Relaxed point defects in PbSn2GeTe4 (R3m)

Each is one defect in a periodic cell, named by the atoms that it adds and removes. Nearby atoms may have rearranged, and its site needn't be the most stable one. Unless it was free, the lattice is the bulk crystal's, which may come from another functional.

One interstitial Te atom (Ge7Pb7Sn14Te29, charge +3, atomic moments summing to 0.6 μB), loosely relaxed in r2SCAN+rVV10:
57
Lattice="-11.0445 -3.8259 0 -8.8356 7.6519 0 -2.2089 -1.2753 -14.7259" pbc="T T T"
Pb -11.017 -1.38 -14.717
Pb -17.65 2.528 -14.67
Pb -13.29 2.582 -14.639
Te -11.113 1.257 -12.987
Te -13.27 -2.499 -12.894
Te -8.832 -2.493 -12.874
Te -19.911 1.311 -12.902
Te -6.784 1.346 -12.941
Te -13.389 5.243 -12.87
Te -15.486 1.36 -12.807
Sn -4.606 0.098 -11.051
Sn -11.132 -3.87 -11.026
Sn -17.764 0 -11.04
Sn -11.07 3.608 -11.046
Sn -13.25 -0.128 -10.928
Sn -8.817 -0.133 -10.914
Sn -15.415 3.714 -10.873
Te -11.237 6.267 -9.707
Te -8.93 2.539 -9.273
Te -15.559 -1.146 -9.196
Te -6.655 -1.134 -9.157
Te -17.763 2.562 -9.159
Te -11.126 -1.26 -9.095
Te -13.281 2.566 -9.143
Ge -8.377 4.72 -7.665
Ge -13.517 -2.084 -7.545
Ge -6.674 1.063 -7.353
Ge -15.378 1.221 -7.387
Ge -8.693 -2.681 -7.33
Ge -11.01 1.109 -7.334
Ge -13.237 4.769 -7.323
Te -10.092 6.825 -7.139
Te -8.869 0.008 -5.867
Te -13.27 0.043 -5.824
Te -4.567 0.192 -5.795
Te -11.192 3.649 -5.756
Te -15.412 3.818 -5.845
Te -6.621 3.945 -5.751
Te -10.499 -3.551 -5.339
Sn -6.623 -1.332 -3.887
Sn -8.865 2.446 -3.88
Sn -4.455 2.461 -3.852
Sn -11.086 6.28 -3.927
Sn -17.575 2.369 -3.712
Sn -13.209 2.562 -3.744
Sn -11.026 -1.133 -3.604
Te -6.687 1.288 -2.18
Te -13.288 5.152 -2.179
Te -8.889 5.156 -2.176
Te -8.852 -2.504 -2.051
Te -2.27 1.32 -2.14
Te -11.075 1.461 -1.964
Te -15.433 1.317 -1.929
Pb -6.696 3.789 -0.142
Pb -13.302 -0.072 -0.011
Pb -4.467 0.016 -0.024
Pb -8.863 7.556 -0.021

Pb in place of one Te atom (Ge7Pb8Sn14Te27, charge +2), relaxed in r2SCAN+rVV10:
56
Lattice="-11.0445 -3.8259 0 -8.8356 7.6519 0 -2.2089 -1.2753 -14.7259" pbc="T T T"
Pb -6.712 -1.362 -14.716
Pb -11.076 6.362 -14.708
Te -13.261 -2.426 -12.892
Te -19.88 1.414 -12.868
Te -15.458 1.386 -12.914
Te -11.017 1.434 -12.908
Te -13.31 5.223 -12.9
Te -8.946 -2.472 -12.846
Te -6.497 1.281 -12.773
Sn -11.074 -4.049 -10.85
Sn -17.641 -0.055 -10.932
Sn -13.243 -0.092 -10.932
Sn -8.875 -0.11 -10.94
Sn -4.467 -0.103 -10.942
Sn -15.449 3.7 -10.939
Sn -10.995 3.834 -10.884
Te -15.469 -1.151 -9.168
Te -11.036 -1.17 -9.167
Te -6.652 -1.17 -9.193
Te -13.297 2.641 -9.162
Te -8.845 2.618 -9.226
Te -17.692 2.659 -9.201
Pb -10.969 6.361 -8.875
Ge -8.731 4.774 -7.463
Ge -13.355 4.925 -7.457
Ge -8.902 -2.704 -7.424
Ge -15.361 1.096 -7.396
Ge -10.985 1.071 -7.419
Ge -6.571 1.056 -7.398
Ge -13.323 -2.683 -7.343
Te -11.1 -3.719 -5.857
Te -8.836 0.103 -5.85
Te -15.507 3.915 -5.886
Te -11.078 3.963 -5.903
Te -13.253 0.095 -5.833
Te -4.434 0.096 -5.813
Te -6.614 3.915 -5.822
Sn -13.183 2.499 -3.956
Sn -11.007 -1.376 -3.893
Sn -6.614 -1.38 -3.883
Sn -17.657 2.478 -3.897
Sn -8.842 2.483 -3.912
Sn -4.396 2.47 -3.89
Sn -11.002 6.277 -3.924
Te -15.429 1.428 -2.201
Te -11.072 1.387 -2.16
Te -2.203 1.352 -2.158
Te -13.245 5.223 -2.152
Te -8.82 -2.438 -2.139
Te -6.662 1.396 -2.136
Te -8.805 5.218 -2.094
Pb -13.218 -0.076 -0.063
Pb -15.443 3.781 -0.071
Pb -6.596 3.806 -0.087
Pb -8.842 -0.011 -0.023
Pb -11.03 3.772 -0.048

Pb in place of one Te atom (Ge7Pb8Sn14Te27, charge +4), relaxed in r2SCAN+rVV10:
56
Lattice="-11.0445 -3.8259 0 -8.8356 7.6519 0 -2.2089 -1.2753 -14.7259" pbc="T T T"
Pb -15.44 -1.296 -14.66
Pb -11.08 -1.311 -14.699
Pb -6.603 -1.217 -14.702
Pb -22.053 2.55 -14.671
Pb -17.675 2.565 -14.699
Pb -13.21 2.533 -14.632
Pb -8.818 2.545 -14.632
Te -13.278 -2.552 -12.861
Te -8.854 -2.498 -12.923
Te -19.891 1.278 -12.909
Te -15.435 1.305 -12.88
Te -11.047 1.278 -12.884
Te -6.634 1.326 -12.878
Te -13.284 5.168 -12.896
Sn -10.916 -3.751 -10.972
Sn -15.466 3.785 -10.996
Sn -4.403 -0.119 -10.88
Sn -17.681 -0.005 -10.892
Sn -13.342 0.048 -10.917
Sn -8.81 0.017 -10.878
Sn -11.003 3.808 -10.903
Te -13.305 2.565 -9.251
Te -11.002 -1.279 -9.183
Te -6.654 -1.272 -9.201
Te -15.5 -1.238 -9.163
Te -17.69 2.59 -9.227
Te -8.86 2.591 -9.168
Te -11.045 6.399 -9.186
Ge -11.006 1.404 -7.357
Ge -13.23 -2.594 -7.298
Ge -9.3 -2.285 -7.291
Ge -15.471 0.766 -7.273
Ge -6.647 1.091 -7.325
Ge -8.674 4.966 -7.35
Ge -12.776 5.335 -7.345
Pb -15.46 3.785 -7.237
Te -13.272 -0.057 -5.877
Te -4.384 0.015 -5.886
Te -8.95 0.081 -5.867
Te -10.937 3.883 -5.893
Te -11.146 -3.767 -5.849
Te -6.663 3.691 -5.84
Sn -6.61 -1.36 -3.816
Sn -11.024 -1.337 -3.789
Sn -17.589 2.497 -3.821
Sn -8.827 2.528 -3.762
Sn -13.295 2.576 -3.84
Sn -4.338 2.56 -3.799
Sn -11.054 6.402 -3.741
Te -6.653 1.138 -2.246
Te -11.161 1.384 -2.172
Te -8.753 5.144 -2.217
Te -8.857 -2.565 -2.11
Te -15.476 1.263 -2.143
Te -2.213 1.301 -2.11
Te -13.267 5.13 -2.107

Pb in place of one Te atom (Ge7Pb8Sn14Te27, charge -2), relaxed in r2SCAN+rVV10:
56
Lattice="-11.0445 -3.8259 0 -8.8356 7.6519 0 -2.2089 -1.2753 -14.7259" pbc="T T T"
Te -13.273 -2.429 -12.917
Te -8.87 -2.404 -12.912
Te -19.883 1.41 -12.905
Te -15.484 1.41 -12.939
Te -11.064 1.401 -12.903
Te -6.644 1.404 -12.917
Te -13.287 5.213 -12.918
Sn -11.052 -3.908 -10.894
Sn -17.63 -0.068 -10.908
Sn -13.254 -0.073 -10.899
Sn -8.826 -0.072 -10.918
Sn -4.42 -0.023 -10.881
Sn -15.457 3.757 -10.919
Sn -11.054 3.753 -10.93
Te -15.484 -1.191 -9.186
Te -11.088 -1.154 -9.185
Te -6.66 -1.165 -9.195
Te -13.28 2.646 -9.193
Te -17.712 2.65 -9.19
Te -8.871 2.659 -9.184
Te -11.063 6.474 -9.171
Ge -13.191 -2.768 -7.397
Ge -10.968 1.065 -7.385
Ge -6.548 1.092 -7.391
Ge -8.797 4.905 -7.39
Ge -8.745 -2.804 -7.334
Ge -13.231 4.835 -7.305
Ge -15.39 1.192 -7.234
Te -11.046 -3.755 -5.855
Te -8.841 0.086 -5.857
Pb -15.453 3.801 -5.862
Te -6.652 3.88 -5.867
Te -13.255 0.065 -5.83
Te -4.428 0.084 -5.839
Te -11.059 3.889 -5.843
Sn -6.599 -1.552 -3.985
Sn -17.527 2.473 -3.98
Sn -11.014 -1.351 -3.879
Sn -8.827 2.448 -3.866
Sn -4.405 2.445 -3.887
Sn -13.334 2.481 -3.948
Sn -10.999 6.268 -3.874
Te -2.23 1.38 -2.153
Te -8.862 -2.455 -2.128
Te -15.484 1.385 -2.098
Te -11.058 1.38 -2.131
Te -6.646 1.388 -2.116
Te -13.27 5.202 -2.137
Te -8.841 5.224 -2.135
Pb -8.859 -0.013 -0.06
Pb -11.011 3.818 -0.06
Pb -6.623 3.783 -0.06
Pb -13.241 -0.016 -0.024
Pb -4.431 -0.028 -0.027
Pb -15.459 3.813 -0.019
Pb -8.828 7.611 -0.005

Pb in place of one Te atom (Ge7Pb8Sn14Te27, charge +1, atomic moments summing to 0.6 μB), relaxed in r2SCAN+rVV10:
56
Lattice="-11.0445 -3.8259 0 -8.8356 7.6519 0 -2.2089 -1.2753 -14.7259" pbc="T T T"
Te -8.926 -2.455 -12.86
Te -13.258 -2.425 -12.91
Te -19.873 1.391 -12.899
Te -15.466 1.404 -12.908
Te -11.026 1.441 -12.904
Te -13.308 5.228 -12.913
Te -6.485 1.294 -12.764
Sn -11.09 -4.026 -10.862
Sn -17.655 -0.062 -10.927
Sn -13.243 -0.1 -10.942
Sn -8.868 -0.107 -10.93
Sn -4.448 -0.133 -10.922
Sn -15.455 3.717 -10.94
Sn -11.016 3.844 -10.845
Te -15.473 -1.157 -9.173
Te -11.051 -1.177 -9.163
Te -6.645 -1.169 -9.189
Te -13.294 2.635 -9.172
Te -8.85 2.624 -9.196
Te -17.709 2.666 -9.204
Pb -10.963 6.374 -8.926
Ge -13.285 4.905 -7.483
Ge -13.283 -2.702 -7.39
Ge -8.894 -2.733 -7.41
Ge -15.373 1.094 -7.384
Ge -10.997 1.063 -7.405
Ge -6.567 1.054 -7.398
Ge -8.741 4.781 -7.435
Te -11.099 -3.722 -5.851
Te -8.842 0.082 -5.863
Te -15.506 3.933 -5.887
Te -11.067 3.945 -5.882
Te -13.258 0.109 -5.83
Te -4.424 0.093 -5.823
Te -6.603 3.91 -5.814
Sn -13.218 2.491 -3.958
Sn -11.02 -1.374 -3.888
Sn -6.618 -1.383 -3.886
Sn -17.642 2.485 -3.901
Sn -8.839 2.454 -3.921
Sn -4.39 2.462 -3.897
Sn -11.011 6.271 -3.918
Te -15.452 1.429 -2.172
Te -11.079 1.402 -2.155
Te -6.65 1.395 -2.156
Te -8.841 -2.429 -2.123
Te -2.21 1.37 -2.127
Te -13.249 5.23 -2.14
Te -8.809 5.205 -2.109
Pb -13.22 -0.056 -0.058
Pb -15.45 3.789 -0.055
Pb -6.614 3.797 -0.081
Pb -4.496 -0.07 -0.018
Pb -8.829 0.007 -0.017
Pb -11.032 3.781 -0.046
Pb -8.85 7.62 -0.004

Sn in place of one Te atom (Ge7Pb7Sn15Te27, charge +2), relaxed in r2SCAN+rVV10:
56
Lattice="-11.0445 -3.8259 0 -8.8356 7.6519 0 -2.2089 -1.2753 -14.7259" pbc="T T T"
Pb -6.705 -1.357 -14.696
Pb -11.076 6.359 -14.709
Te -13.269 -2.434 -12.884
Te -19.897 1.443 -12.854
Te -15.466 1.394 -12.917
Te -11.017 1.426 -12.909
Te -13.297 5.246 -12.886
Te -8.94 -2.471 -12.85
Te -6.523 1.291 -12.811
Sn -8.864 -0.101 -10.951
Sn -17.656 -0.063 -10.947
Sn -13.233 -0.089 -10.948
Sn -15.45 3.723 -10.944
Sn -11.109 -4.053 -10.763
Sn -4.384 -0.143 -10.817
Sn -11.021 3.85 -10.84
Te -15.47 -1.168 -9.194
Te -11.037 -1.178 -9.18
Te -6.637 -1.149 -9.205
Te -13.294 2.637 -9.169
Te -8.86 2.624 -9.218
Te -17.687 2.663 -9.205
Sn -11.008 6.351 -8.953
Ge -8.838 4.837 -7.484
Ge -13.272 4.931 -7.477
Ge -13.301 -2.767 -7.412
Ge -8.901 -2.714 -7.399
Ge -15.385 1.087 -7.364
Ge -10.982 1.075 -7.399
Ge -6.561 1.082 -7.398
Te -11.092 -3.735 -5.86
Te -8.834 0.102 -5.86
Te -15.496 3.905 -5.891
Te -11.095 3.942 -5.891
Te -13.257 0.096 -5.833
Te -4.421 0.09 -5.842
Te -6.636 3.923 -5.841
Sn -11.011 -1.367 -3.907
Sn -6.592 -1.39 -3.9
Sn -17.647 2.473 -3.918
Sn -13.191 2.479 -3.939
Sn -8.825 2.481 -3.89
Sn -4.407 2.485 -3.923
Sn -10.999 6.278 -3.897
Te -8.803 -2.434 -2.17
Te -15.436 1.422 -2.2
Te -11.065 1.386 -2.156
Te -2.21 1.362 -2.177
Te -13.244 5.216 -2.161
Te -6.656 1.396 -2.142
Te -8.811 5.218 -2.114
Pb -13.219 -0.071 -0.053
Pb -15.462 3.785 -0.054
Pb -8.849 -0.015 -0.009
Pb -11.025 3.797 -0.037
Pb -6.556 3.793 -0.037

Sn in place of one Te atom (Ge7Pb7Sn15Te27, charge +4), relaxed in r2SCAN+rVV10:
56
Lattice="-11.0445 -3.8259 0 -8.8356 7.6519 0 -2.2089 -1.2753 -14.7259" pbc="T T T"
Pb -15.454 -1.304 -14.675
Pb -11.089 -1.303 -14.708
Pb -6.602 -1.218 -14.701
Pb -22.043 2.554 -14.678
Pb -17.672 2.57 -14.705
Pb -13.205 2.534 -14.627
Pb -8.813 2.552 -14.629
Te -13.28 -2.551 -12.857
Te -8.865 -2.489 -12.924
Te -19.891 1.291 -12.903
Te -15.435 1.298 -12.885
Te -11.037 1.281 -12.877
Te -6.635 1.326 -12.873
Te -13.278 5.186 -12.89
Sn -10.931 -3.735 -10.97
Sn -15.474 3.788 -11.044
Sn -4.415 -0.109 -10.856
Sn -17.674 -0.014 -10.886
Sn -13.33 0.028 -10.912
Sn -8.815 0.013 -10.869
Sn -10.989 3.827 -10.905
Te -13.323 2.586 -9.258
Te -10.994 -1.282 -9.173
Te -6.663 -1.301 -9.186
Te -17.672 2.603 -9.218
Te -8.859 2.594 -9.166
Te -11.067 6.396 -9.176
Te -15.493 -1.21 -9.15
Sn -15.439 3.735 -7.396
Ge -13.23 -2.609 -7.295
Ge -9.245 -2.334 -7.295
Ge -6.649 1.077 -7.324
Ge -10.99 1.392 -7.35
Ge -8.689 4.973 -7.346
Ge -12.828 5.312 -7.329
Ge -15.47 0.804 -7.245
Te -13.271 -0.048 -5.872
Te -4.399 0.008 -5.879
Te -8.935 0.066 -5.865
Te -10.949 3.881 -5.887
Te -11.138 -3.773 -5.844
Te -6.665 3.705 -5.841
Sn -13.29 2.572 -3.851
Sn -11.017 -1.342 -3.786
Sn -6.607 -1.334 -3.806
Sn -17.605 2.489 -3.83
Sn -8.826 2.524 -3.762
Sn -4.34 2.564 -3.795
Sn -11.052 6.393 -3.745
Te -6.653 1.163 -2.225
Te -15.477 1.265 -2.151
Te -11.153 1.38 -2.164
Te -8.766 5.138 -2.204
Te -8.856 -2.56 -2.107
Te -2.215 1.299 -2.109
Te -13.264 5.135 -2.101

Sn in place of one Te atom (Ge7Pb7Sn15Te27, charge -2), relaxed in r2SCAN+rVV10:
56
Lattice="-11.0445 -3.8259 0 -8.8356 7.6519 0 -2.2089 -1.2753 -14.7259" pbc="T T T"
Te -13.273 -2.432 -12.911
Te -8.868 -2.405 -12.916
Te -19.885 1.41 -12.903
Te -15.487 1.409 -12.938
Te -11.069 1.399 -12.911
Te -6.643 1.393 -12.919
Te -13.284 5.209 -12.919
Sn -11.046 -3.902 -10.887
Sn -17.63 -0.07 -10.901
Sn -13.257 -0.071 -10.898
Sn -8.826 -0.073 -10.915
Sn -4.42 -0.014 -10.87
Sn -15.455 3.755 -10.922
Sn -11.057 3.755 -10.924
Te -15.486 -1.2 -9.186
Te -11.089 -1.157 -9.187
Te -6.661 -1.166 -9.186
Te -17.702 2.647 -9.185
Te -13.289 2.649 -9.194
Te -8.874 2.658 -9.184
Te -11.05 6.481 -9.178
Ge -13.183 -2.771 -7.399
Ge -10.962 1.063 -7.384
Ge -6.545 1.092 -7.392
Ge -8.795 4.914 -7.389
Ge -8.687 -2.82 -7.305
Ge -13.288 4.821 -7.279
Ge -15.394 1.259 -7.202
Te -11.036 -3.76 -5.852
Te -8.838 0.08 -5.854
Te -6.649 3.89 -5.865
Te -13.26 0.071 -5.833
Te -4.434 0.071 -5.843
Sn -15.45 3.793 -5.84
Te -11.074 3.888 -5.843
Sn -6.6 -1.573 -4.011
Sn -17.512 2.485 -3.992
Sn -13.35 2.496 -3.97
Sn -11.014 -1.344 -3.877
Sn -4.406 2.439 -3.888
Sn -8.832 2.453 -3.856
Sn -10.993 6.263 -3.879
Te -2.228 1.377 -2.156
Te -13.271 5.196 -2.157
Te -8.862 -2.459 -2.144
Te -15.482 1.386 -2.108
Te -11.068 1.379 -2.133
Te -6.648 1.392 -2.118
Te -8.84 5.217 -2.133
Pb -8.864 -0.008 -0.071
Pb -11.01 3.821 -0.067
Pb -6.622 3.784 -0.06
Pb -13.24 -0.02 -0.026
Pb -4.432 -0.03 -0.032
Pb -15.463 3.816 -0.024
Pb -8.823 7.61 -0.005

Sn in place of one Te atom (Ge7Pb7Sn15Te27, charge +1, atomic moments summing to 0.6 μB), relaxed in r2SCAN+rVV10:
56
Lattice="-11.0445 -3.8259 0 -8.8356 7.6519 0 -2.2089 -1.2753 -14.7259" pbc="T T T"
Pb -6.702 -1.338 -14.713
Te -8.931 -2.452 -12.856
Te -13.27 -2.428 -12.897
Te -19.888 1.413 -12.882
Te -15.478 1.406 -12.914
Te -11.03 1.434 -12.898
Te -13.291 5.25 -12.889
Te -6.545 1.33 -12.828
Sn -17.666 -0.078 -10.939
Sn -13.23 -0.093 -10.946
Sn -8.847 -0.094 -10.939
Sn -15.456 3.732 -10.94
Sn -11.127 -4.031 -10.793
Sn -4.339 -0.17 -10.772
Sn -11.025 3.856 -10.816
Te -15.476 -1.179 -9.2
Te -11.046 -1.179 -9.18
Te -6.628 -1.157 -9.198
Te -13.291 2.641 -9.179
Te -8.863 2.632 -9.2
Te -17.704 2.659 -9.206
Sn -10.991 6.359 -8.987
Ge -13.205 4.924 -7.501
Ge -8.835 4.852 -7.477
Ge -13.267 -2.785 -7.442
Ge -8.886 -2.743 -7.394
Ge -15.406 1.084 -7.357
Ge -10.994 1.066 -7.394
Ge -6.559 1.073 -7.398
Te -11.087 -3.735 -5.859
Te -8.84 0.078 -5.868
Te -15.494 3.922 -5.896
Te -11.081 3.933 -5.877
Te -13.267 0.107 -5.827
Te -4.418 0.086 -5.847
Te -6.62 3.916 -5.836
Sn -11.027 -1.368 -3.897
Sn -6.605 -1.393 -3.889
Sn -17.634 2.479 -3.917
Sn -13.221 2.484 -3.945
Sn -8.819 2.453 -3.899
Sn -4.406 2.473 -3.923
Sn -11 6.273 -3.893
Te -15.452 1.412 -2.181
Te -11.07 1.4 -2.157
Te -6.641 1.389 -2.158
Te -2.22 1.377 -2.155
Te -8.84 -2.43 -2.145
Te -13.246 5.226 -2.144
Te -8.815 5.206 -2.129
Pb -13.224 -0.06 -0.047
Pb -8.843 0.005 -0.008
Pb -15.467 3.793 -0.046
Pb -11.027 3.807 -0.03
Pb -6.577 3.787 -0.033
Pb -8.852 7.619 -0.014

Ge in place of one Te atom (Ge8Pb7Sn14Te27, charge -2), loosely relaxed in r2SCAN+rVV10:
56
Lattice="-11.0445 -3.8259 0 -8.8356 7.6519 0 -2.2089 -1.2753 -14.7259" pbc="T T T"
Te -13.267 -2.431 -12.903
Te -8.876 -2.403 -12.923
Te -19.888 1.409 -12.902
Te -15.477 1.418 -12.947
Te -11.078 1.407 -12.92
Te -6.646 1.396 -12.916
Te -13.278 5.228 -12.911
Sn -11.05 -3.91 -10.872
Sn -17.625 -0.062 -10.887
Sn -13.262 -0.067 -10.895
Sn -8.827 -0.078 -10.908
Sn -4.423 -0.007 -10.869
Sn -15.449 3.752 -10.932
Sn -11.059 3.762 -10.925
Te -15.485 -1.167 -9.155
Te -11.079 -1.166 -9.173
Te -6.658 -1.172 -9.168
Te -17.686 2.642 -9.165
Te -13.301 2.656 -9.182
Te -8.876 2.66 -9.18
Te -11.067 6.48 -9.169
Ge -13.183 -2.776 -7.396
Ge -10.957 1.054 -7.374
Ge -6.542 1.097 -7.389
Ge -8.796 4.919 -7.382
Ge -8.538 -2.885 -7.22
Ge -15.398 1.334 -7.17
Ge -13.427 4.766 -7.201
Te -11.026 -3.756 -5.853
Te -6.643 3.907 -5.86
Te -13.262 0.077 -5.837
Te -8.831 0.079 -5.844
Te -4.443 0.062 -5.839
Ge -15.444 3.753 -5.831
Te -11.092 3.895 -5.843
Sn -6.6 -1.686 -4.13
Sn -17.468 2.524 -4.038
Sn -13.39 2.521 -4.018
Sn -11.018 -1.342 -3.879
Sn -4.412 2.428 -3.888
Sn -8.84 2.455 -3.861
Sn -10.98 6.255 -3.888
Te -8.851 -2.445 -2.155
Te -11.091 1.397 -2.151
Te -13.284 5.206 -2.168
Te -8.813 5.229 -2.153
Te -15.484 1.385 -2.118
Te -6.65 1.375 -2.125
Te -2.223 1.382 -2.149
Pb -8.871 -0.003 -0.08
Pb -11.017 3.834 -0.102
Pb -6.627 3.778 -0.07
Pb -13.239 -0.018 -0.022
Pb -4.435 -0.026 -0.035
Pb -15.466 3.811 -0.034
Pb -8.811 7.607 -0.019

Te in place of one Pb atom (Ge7Pb6Sn14Te29, charge +2), relaxed in r2SCAN+rVV10:
56
Lattice="-11.0445 -3.8259 0 -8.8356 7.6519 0 -2.2089 -1.2753 -14.7259" pbc="T T T"
Te -11.023 6.194 -14.474
Te -13.293 -2.455 -12.853
Te -8.854 -2.45 -12.918
Te -19.886 1.403 -12.895
Te -15.504 1.423 -12.918
Te -11.068 1.384 -12.929
Te -6.666 1.395 -12.904
Te -13.294 5.206 -12.869
Sn -17.701 -0.093 -10.951
Sn -13.255 -0.078 -10.938
Sn -8.84 -0.098 -10.934
Sn -15.447 3.735 -10.912
Sn -11.024 3.701 -10.908
Sn -11.039 -3.82 -10.836
Sn -4.428 -0.043 -10.847
Te -15.529 -1.139 -9.253
Te -6.665 -1.169 -9.177
Te -11.115 -1.141 -9.191
Te -8.853 2.633 -9.193
Te -17.684 2.695 -9.179
Te -13.26 2.66 -9.208
Te -11.082 6.478 -9.166
Ge -13.188 -2.77 -7.362
Ge -8.753 -2.741 -7.36
Ge -15.415 1.085 -7.36
Ge -6.607 1.084 -7.359
Ge -13.209 4.937 -7.399
Ge -8.754 4.853 -7.376
Ge -10.996 1.125 -7.346
Te -11.047 -3.776 -5.868
Te -13.271 0.06 -5.87
Te -11.076 3.895 -5.895
Te -6.587 3.882 -5.872
Te -8.855 0.147 -5.82
Te -4.448 0.062 -5.844
Te -15.478 3.895 -5.85
Sn -11.018 -1.407 -3.89
Sn -6.65 -1.398 -3.878
Sn -17.622 2.433 -3.89
Sn -13.23 2.416 -3.892
Sn -11.032 6.286 -3.9
Sn -4.355 2.424 -3.837
Sn -8.83 2.501 -3.79
Te -13.287 5.197 -2.176
Te -8.875 -2.504 -2.132
Te -2.17 1.335 -2.098
Te -15.47 1.362 -2.144
Te -11.067 1.366 -2.127
Te -6.647 1.372 -2.125
Te -8.857 5.269 -2.104
Pb -4.443 -0.043 -0.066
Pb -15.43 3.817 -0.089
Pb -13.257 -0.058 0
Pb -8.849 -0.088 -0.01
Pb -11.043 3.767 -0.03
Pb -6.617 3.776 -0.042

Te in place of one Pb atom (Ge7Pb6Sn14Te29, charge -2), loosely relaxed in r2SCAN+rVV10:
56
Lattice="-11.0445 -3.8259 0 -8.8356 7.6519 0 -2.2089 -1.2753 -14.7259" pbc="T T T"
Pb -17.75 2.488 -14.72
Te -15.481 1.386 -12.963
Te -13.092 5.326 -12.98
Te -8.82 -2.422 -12.912
Te -11.094 1.386 -12.904
Te -6.668 1.419 -12.948
Te -13.239 -2.384 -12.677
Te -19.766 1.297 -12.622
Sn -17.716 -0.007 -10.965
Sn -11.005 -3.93 -10.91
Sn -13.274 -0.096 -10.875
Sn -8.819 -0.081 -10.928
Sn -4.37 -0.027 -10.946
Sn -11.001 3.734 -10.936
Sn -15.37 3.755 -10.92
Te -11.058 -1.175 -9.152
Te -6.652 -1.176 -9.195
Te -8.845 2.623 -9.155
Te -17.59 2.658 -9.18
Te -13.274 2.673 -9.104
Te -11.076 6.485 -9.137
Te -15.441 -1.221 -9.046
Ge -13.329 -2.715 -7.444
Ge -8.783 -2.625 -7.384
Ge -15.437 1.096 -7.429
Ge -10.975 1.056 -7.384
Ge -6.575 1.121 -7.416
Ge -13.176 4.901 -7.372
Ge -8.79 4.891 -7.401
Te -11.064 -3.746 -5.878
Te -8.852 0.015 -5.887
Te -11.05 3.866 -5.854
Te -6.664 3.867 -5.88
Te -13.298 0.107 -5.82
Te -4.499 0.065 -5.795
Te -15.478 3.933 -5.812
Sn -11.086 -1.381 -3.968
Sn -6.679 -1.405 -3.854
Sn -17.67 2.432 -3.923
Sn -13.245 2.453 -3.877
Sn -8.806 2.545 -3.87
Sn -4.394 2.475 -3.936
Sn -11.033 6.295 -3.933
Te -8.879 5.059 -2.308
Te -2.298 1.368 -2.246
Te -9.004 -2.536 -2.099
Te -15.475 1.382 -2.092
Te -11.061 1.407 -2.103
Te -6.679 1.404 -2.057
Te -13.31 5.208 -2.115
Te -11.045 -3.79 -0.137
Pb -4.373 0 -0.067
Pb -11.038 3.837 -0.062
Pb -13.159 -0.131 -0.018
Pb -8.852 -0.103 -0.018
Pb -6.677 3.871 -0.043

Te in place of one Pb atom (Ge7Pb6Sn14Te29, charge -4), relaxed in r2SCAN+rVV10:
56
Lattice="-11.0445 -3.8259 0 -8.8356 7.6519 0 -2.2089 -1.2753 -14.7259" pbc="T T T"
Pb -6.522 -1.27 -14.673
Pb -17.684 2.5 -14.724
Te -13.241 -2.568 -12.878
Te -8.84 -2.438 -12.941
Te -15.385 1.439 -12.948
Te -6.74 1.433 -12.937
Te -11.09 1.426 -12.798
Te -19.698 1.32 -12.509
Te -13.468 5.115 -12.451
Sn -13.228 -0.165 -11.039
Sn -17.561 0.02 -10.99
Sn -8.808 -0.02 -10.986
Sn -4.458 0.046 -10.962
Sn -15.503 3.723 -10.893
Sn -11.088 -3.895 -10.832
Sn -11.027 3.744 -10.838
Te -11.064 -1.169 -9.168
Te -6.675 -1.192 -9.164
Te -13.318 2.567 -9.092
Te -8.772 2.576 -9.111
Te -11.124 6.526 -9.126
Te -15.389 -1.235 -9.015
Te -17.764 2.461 -8.998
Ge -6.538 1.129 -7.498
Ge -8.738 -2.661 -7.409
Ge -13.366 -2.609 -7.433
Ge -10.974 1.039 -7.399
Ge -15.453 1.189 -7.403
Ge -13.222 4.849 -7.393
Ge -8.667 4.901 -7.441
Te -8.798 -0.167 -5.978
Te -11.072 -3.728 -5.787
Te -13.277 0.089 -5.776
Te -4.443 0.096 -5.835
Te -11.131 3.827 -5.837
Te -6.636 3.793 -5.834
Te -15.474 3.889 -5.85
Sn -11.066 6.339 -4.073
Sn -8.791 2.275 -4.008
Sn -17.686 2.491 -4.043
Sn -11.021 -1.283 -3.888
Sn -4.316 2.452 -3.852
Sn -13.215 2.501 -3.841
Sn -6.655 -1.259 -3.71
Te -8.883 4.837 -2.693
Te -8.878 -2.445 -2.135
Te -2.184 1.331 -2.146
Te -15.529 1.371 -2.065
Te -11.066 1.41 -2.035
Te -6.648 1.379 -2.047
Te -13.281 5.181 -2.015
Pb -13.261 -0.027 -0.059
Pb -8.847 -0.027 -0.076
Pb -10.723 4.349 -0.099
Pb -7.011 4.381 -0.124
Te -8.858 6.871 -0.128
